Relaxed crystal structures

Pd4Au4In (I4/mmm), relaxed in r2SCAN:
{"group": "I4/mmm", "cell": {"a": 8.713, "c": 3.917}, "sites": [["Pd", "8h", 0.3351, 0.3351, 0], ["Au", "8i", 0.3312, 0, 0], ["In", "2a", 0, 0, 0]]}

LaPd2Zn (Pnma), relaxed in r2SCAN:
{"group": "Pnma", "cell": {"a": 7.513, "b": 7.119, "c": 5.832}, "sites": [["La", "4c", 0.0309, 0.25, 0.1446], ["Pd", "8d", 0.1769, 0.0522, 0.5874], ["Zn", "4c", 0.3811, 0.25, 0.8494]]}

Pd7CdAs2 (I4/mmm), relaxed in r2SCAN:
{"group": "I4/mmm", "cell": {"a": 4.035, "c": 20.087}, "sites": [["Pd", "2a", 0, 0, 0], ["Pd", "4d", 0, 0.5, 0.25], ["Pd", "8g", 0, 0.5, 0.1009], ["Cd", "2b", 0, 0, 0.5], ["As", "4e", 0, 0, 0.1709]]}
